Relaxed structures from a DFT study of Ti(HF)NF3 adsorbed on N/Ti-terminated TiN(100)

They can include metastable forms and reference structures, such as a clean host or a free molecule. Learned potentials proposed many of the starting structures, and made any amorphous part.

A slab (F4HN49Ti49), relaxed in rev-vdW-DF2 with the first 48 atoms held:
103
Lattice="10.7848 0 0 -4.148 9.9552 0 0 0 25" pbc="T T F"
N 0.01 0 6
Ti 2.084 0.415 6
N 4.158 0.83 6
Ti 6.232 1.244 6
N 8.306 1.659 6
Ti -0.405 2.074 6
N 1.669 2.489 6
Ti 3.743 2.904 6
N 5.817 3.318 6
Ti 7.891 3.733 6
N -0.82 4.148 6
Ti 1.254 4.563 6
N 3.328 4.978 6
Ti 5.402 5.392 6
N 7.476 5.807 6
Ti -1.234 6.222 6
N 0.84 6.637 6
Ti 2.914 7.052 6
N 4.988 7.466 6
Ti 7.062 7.881 6
N -1.649 8.296 6
Ti 0.425 8.711 6
N 2.499 9.126 6
Ti 4.573 9.54 6
Ti 0.01 0 8.115
N 2.084 0.415 8.115
Ti 4.158 0.83 8.115
N 6.232 1.244 8.115
Ti 8.306 1.659 8.115
N -0.405 2.074 8.115
Ti 1.669 2.489 8.115
N 3.743 2.904 8.115
Ti 5.817 3.318 8.115
N 7.891 3.733 8.115
Ti -0.82 4.148 8.115
N 1.254 4.563 8.115
Ti 3.328 4.978 8.115
N 5.402 5.392 8.115
Ti 7.476 5.807 8.115
N -1.234 6.222 8.115
Ti 0.84 6.637 8.115
N 2.914 7.052 8.115
Ti 4.988 7.466 8.115
N 7.062 7.881 8.115
Ti -1.649 8.296 8.115
N 0.425 8.711 8.115
Ti 2.499 9.126 8.115
N 4.573 9.54 8.115
Ti 2.066 0.412 10.216
N 4.16 0.831 10.236
Ti 6.262 1.212 10.221
Ti -0.419 2.053 10.225
N 1.667 2.488 10.236
Ti 3.748 2.898 10.208
N 5.817 3.315 10.242
Ti 7.894 3.713 10.223
N -0.821 4.145 10.238
Ti 1.252 4.559 10.213
N 3.327 4.983 10.241
Ti 5.401 5.418 10.222
N 7.474 5.809 10.238
Ti -1.243 6.221 10.21
N 0.84 6.636 10.238
Ti 2.926 7.089 10.221
Ti 7.031 7.898 10.222
N -1.649 8.295 10.239
Ti 0.453 8.719 10.204
N 8.307 1.656 10.264
N 4.986 7.471 10.263
N 2.504 9.127 10.274
Ti 4.557 9.537 10.291
N -4.148 9.954 10.268
Ti 4.138 0.846 12.221
Ti 1.674 2.506 12.224
Ti 5.801 3.332 12.226
Ti -0.81 4.157 12.228
Ti 3.316 4.963 12.227
Ti 7.491 5.797 12.226
Ti 0.827 6.615 12.225
Ti -1.647 8.278 12.22
N 6.203 1.27 12.316
N -0.386 2.095 12.332
N 2.893 7.016 12.32
N 7.083 7.87 12.327
N 0.391 8.701 12.344
Ti 0.113 0.025 12.352
N 2.107 0.42 12.358
Ti 8.297 1.738 12.356
N 3.743 2.906 12.372
N 7.889 3.746 12.374
N 1.254 4.564 12.375
N 5.401 5.379 12.373
N -1.235 6.221 12.375
Ti 5.008 7.392 12.355
N 4.565 9.54 12.447
Ti 2.392 9.104 12.56
F 0.09 0.016 14.407
F 8.42 1.526 14.399
F 5.041 7.633 14.397
N 2.667 9.159 14.395
Ti 4.367 9.5 14.457
H 6.222 9.865 15.707
F 5.431 9.707 16.319

A slab (F4HN49Ti49), relaxed in rev-vdW-DF2 with the first 48 atoms held:
103
Lattice="10.7848 0 0 -4.148 9.9552 0 0 0 25" pbc="T T F"
N 0.01 0 6
Ti 2.084 0.415 6
N 4.158 0.83 6
Ti 6.232 1.244 6
N 8.306 1.659 6
Ti -0.405 2.074 6
N 1.669 2.489 6
Ti 3.743 2.904 6
N 5.817 3.318 6
Ti 7.891 3.733 6
N -0.82 4.148 6
Ti 1.254 4.563 6
N 3.328 4.978 6
Ti 5.402 5.392 6
N 7.476 5.807 6
Ti -1.234 6.222 6
N 0.84 6.637 6
Ti 2.914 7.052 6
N 4.988 7.466 6
Ti 7.062 7.881 6
N -1.649 8.296 6
Ti 0.425 8.711 6
N 2.499 9.126 6
Ti 4.573 9.54 6
Ti 0.01 0 8.115
N 2.084 0.415 8.115
Ti 4.158 0.83 8.115
N 6.232 1.244 8.115
Ti 8.306 1.659 8.115
N -0.405 2.074 8.115
Ti 1.669 2.489 8.115
N 3.743 2.904 8.115
Ti 5.817 3.318 8.115
N 7.891 3.733 8.115
Ti -0.82 4.148 8.115
N 1.254 4.563 8.115
Ti 3.328 4.978 8.115
N 5.402 5.392 8.115
Ti 7.476 5.807 8.115
N -1.234 6.222 8.115
Ti 0.84 6.637 8.115
N 2.914 7.052 8.115
Ti 4.988 7.466 8.115
N 7.062 7.881 8.115
Ti -1.649 8.296 8.115
N 0.425 8.711 8.115
Ti 2.499 9.126 8.115
N 4.573 9.54 8.115
Ti 6.214 1.241 10.22
N 8.309 1.66 10.239
Ti -0.376 2.056 10.22
Ti 3.726 2.884 10.222
N 5.814 3.317 10.24
Ti 7.896 3.728 10.213
N -0.819 4.149 10.24
Ti 1.257 4.543 10.218
N 3.328 4.975 10.239
Ti 5.401 5.391 10.217
N 7.476 5.81 10.24
Ti -1.238 6.256 10.222
N 0.838 6.638 10.24
Ti 2.905 7.053 10.212
N 4.99 7.468 10.241
Ti 7.084 7.905 10.219
Ti 0.392 8.725 10.219
N 2.497 9.126 10.24
Ti 4.594 9.549 10.22
N 0.016 0.001 10.262
Ti 2.087 0.398 10.28
N 4.153 0.829 10.263
N 1.671 2.48 10.269
N -1.65 8.3 10.262
Ti 8.296 1.667 12.227
Ti 5.822 3.328 12.229
Ti -0.829 4.15 12.225
Ti 3.335 4.983 12.229
Ti 7.466 5.799 12.229
Ti 0.854 6.632 12.226
Ti 4.978 7.455 12.228
Ti 2.513 9.121 12.226
N -0.426 2.09 12.321
N 3.758 2.928 12.325
N 7.036 7.857 12.321
N 0.457 8.7 12.318
N 2.087 0.4 12.418
Ti 4.215 0.845 12.351
N 6.244 1.249 12.37
Ti 1.659 2.547 12.384
N 7.891 3.735 12.374
N 1.253 4.575 12.365
N 5.402 5.393 12.377
N -1.233 6.205 12.373
N 2.914 7.052 12.375
N 4.562 9.537 12.369
Ti 6.589 9.947 12.351
Ti -1.638 8.237 12.464
F 1.697 2.347 14.342
F 0.159 0.102 14.378
F 3.981 0.867 14.378
N -1.678 8.449 14.435
Ti 2.109 0.289 14.664
H -1.529 7.743 15.162
F 2.077 0.453 16.436

A slab (F4HN49Ti49), relaxed in rev-vdW-DF2 with the first 48 atoms held:
103
Lattice="10.7848 0 0 -4.148 9.9552 0 0 0 25" pbc="T T F"
N 0.01 0 6
Ti 2.084 0.415 6
N 4.158 0.83 6
Ti 6.232 1.244 6
N 8.306 1.659 6
Ti -0.405 2.074 6
N 1.669 2.489 6
Ti 3.743 2.904 6
N 5.817 3.318 6
Ti 7.891 3.733 6
N -0.82 4.148 6
Ti 1.254 4.563 6
N 3.328 4.978 6
Ti 5.402 5.392 6
N 7.476 5.807 6
Ti -1.234 6.222 6
N 0.84 6.637 6
Ti 2.914 7.052 6
N 4.988 7.466 6
Ti 7.062 7.881 6
N -1.649 8.296 6
Ti 0.425 8.711 6
N 2.499 9.126 6
Ti 4.573 9.54 6
Ti 0.01 0 8.115
N 2.084 0.415 8.115
Ti 4.158 0.83 8.115
N 6.232 1.244 8.115
Ti 8.306 1.659 8.115
N -0.405 2.074 8.115
Ti 1.669 2.489 8.115
N 3.743 2.904 8.115
Ti 5.817 3.318 8.115
N 7.891 3.733 8.115
Ti -0.82 4.148 8.115
N 1.254 4.563 8.115
Ti 3.328 4.978 8.115
N 5.402 5.392 8.115
Ti 7.476 5.807 8.115
N -1.234 6.222 8.115
Ti 0.84 6.637 8.115
N 2.914 7.052 8.115
Ti 4.988 7.466 8.115
N 7.062 7.881 8.115
Ti -1.649 8.296 8.115
N 0.425 8.711 8.115
Ti 2.499 9.126 8.115
N 4.573 9.54 8.115
Ti 2.086 0.394 10.224
N 4.157 0.826 10.238
Ti 6.23 1.241 10.213
N 8.304 1.664 10.241
Ti -0.407 2.099 10.222
N 1.667 2.491 10.237
Ti 3.735 2.904 10.21
N 5.818 3.318 10.238
Ti 7.903 3.772 10.222
Ti 1.223 4.582 10.221
N 3.329 4.977 10.24
Ti 5.433 5.401 10.206
Ti 2.896 7.048 10.215
N 4.99 7.467 10.237
Ti 7.091 7.846 10.222
Ti 0.412 8.688 10.223
N 2.497 9.125 10.236
Ti 4.577 9.534 10.208
N -4.138 9.951 10.242
N -0.821 4.152 10.26
N 7.482 5.808 10.272
Ti -1.252 6.219 10.294
N 0.83 6.635 10.273
N -1.649 8.295 10.258
Ti 10.777 0.015 12.226
Ti 4.168 0.841 12.227
Ti 8.292 1.642 12.226
Ti 1.686 2.477 12.223
Ti 5.806 3.299 12.225
Ti 3.329 4.96 12.221
Ti 4.97 7.481 12.222
Ti 2.503 9.142 12.225
N 7.873 3.698 12.326
Ti -0.799 4.066 12.344
N 1.275 4.549 12.325
N 5.372 5.383 12.346
N 7.033 7.907 12.319
Ti -1.66 8.379 12.345
N 0.442 8.733 12.329
N 2.081 0.432 12.373
N 6.232 1.245 12.375
N -0.406 2.059 12.373
N 3.744 2.904 12.376
N -1.248 6.225 12.43
Ti 0.943 6.663 12.381
N 2.932 7.055 12.367
N 4.572 9.542 12.372
Ti 7.384 5.786 12.593
F 0.737 6.61 14.344
F -0.742 4.27 14.435
N 7.691 5.86 14.4
Ti -1.38 6.252 14.431
F -1.542 8.203 14.427
H -0.596 4.719 16.042
F -0.802 5.546 16.494

A slab (F4HN49Ti49), relaxed in rev-vdW-DF2 with the first 48 atoms held:
103
Lattice="10.7848 0 0 -4.148 9.9552 0 0 0 25" pbc="T T F"
N 0.01 0 6
Ti 2.084 0.415 6
N 4.158 0.83 6
Ti 6.232 1.244 6
N 8.306 1.659 6
Ti -0.405 2.074 6
N 1.669 2.489 6
Ti 3.743 2.904 6
N 5.817 3.318 6
Ti 7.891 3.733 6
N -0.82 4.148 6
Ti 1.254 4.563 6
N 3.328 4.978 6
Ti 5.402 5.392 6
N 7.476 5.807 6
Ti -1.234 6.222 6
N 0.84 6.637 6
Ti 2.914 7.052 6
N 4.988 7.466 6
Ti 7.062 7.881 6
N -1.649 8.296 6
Ti 0.425 8.711 6
N 2.499 9.126 6
Ti 4.573 9.54 6
Ti 0.01 0 8.115
N 2.084 0.415 8.115
Ti 4.158 0.83 8.115
N 6.232 1.244 8.115
Ti 8.306 1.659 8.115
N -0.405 2.074 8.115
Ti 1.669 2.489 8.115
N 3.743 2.904 8.115
Ti 5.817 3.318 8.115
N 7.891 3.733 8.115
Ti -0.82 4.148 8.115
N 1.254 4.563 8.115
Ti 3.328 4.978 8.115
N 5.402 5.392 8.115
Ti 7.476 5.807 8.115
N -1.234 6.222 8.115
Ti 0.84 6.637 8.115
N 2.914 7.052 8.115
Ti 4.988 7.466 8.115
N 7.062 7.881 8.115
Ti -1.649 8.296 8.115
N 0.425 8.711 8.115
Ti 2.499 9.126 8.115
N 4.573 9.54 8.115
Ti 2.078 0.407 10.216
N 4.155 0.831 10.239
Ti 6.242 1.229 10.22
N 8.305 1.653 10.239
Ti -0.409 2.065 10.221
N 1.67 2.498 10.239
Ti 3.742 2.93 10.207
N 5.814 3.32 10.233
Ti 7.888 3.726 10.217
N -0.815 4.151 10.235
Ti 1.265 4.607 10.207
Ti 5.376 5.407 10.211
N 7.485 5.806 10.24
Ti -1.192 6.234 10.199
N 0.845 6.639 10.25
Ti 7.044 7.884 10.216
N -1.647 8.294 10.234
Ti 0.447 8.674 10.208
Ti 4.567 9.524 10.229
N -4.142 9.951 10.237
N 3.326 4.983 10.26
Ti 2.889 7.045 10.264
N 4.98 7.463 10.276
N 2.499 9.122 10.269
Ti 0.1 0.03 12.224
Ti 4.125 0.862 12.223
Ti 8.299 1.754 12.225
Ti 1.667 2.49 12.225
Ti 5.812 3.325 12.222
Ti -0.812 4.147 12.223
Ti 7.505 5.784 12.221
Ti -1.641 8.293 12.22
N 1.245 4.536 12.325
N 5.428 5.376 12.333
N -1.252 6.215 12.338
N 0.401 8.731 12.332
Ti 2.364 9.159 12.335
N 2.094 0.419 12.385
N 6.225 1.256 12.364
N -0.4 2.081 12.376
N 3.741 2.895 12.363
N 7.895 3.743 12.386
Ti 3.317 4.921 12.352
N 2.904 7.05 12.369
Ti 5.08 7.354 12.367
N 7.078 7.878 12.357
N 4.606 9.591 12.462
Ti 0.797 6.608 12.644
H 4.497 9.424 13.48
F 4.832 7.473 14.309
F 3.379 5.162 14.369
N 1.034 6.671 14.429
F 2.62 8.977 14.355
Ti 2.756 7.009 14.747
F 2.981 7.082 16.517
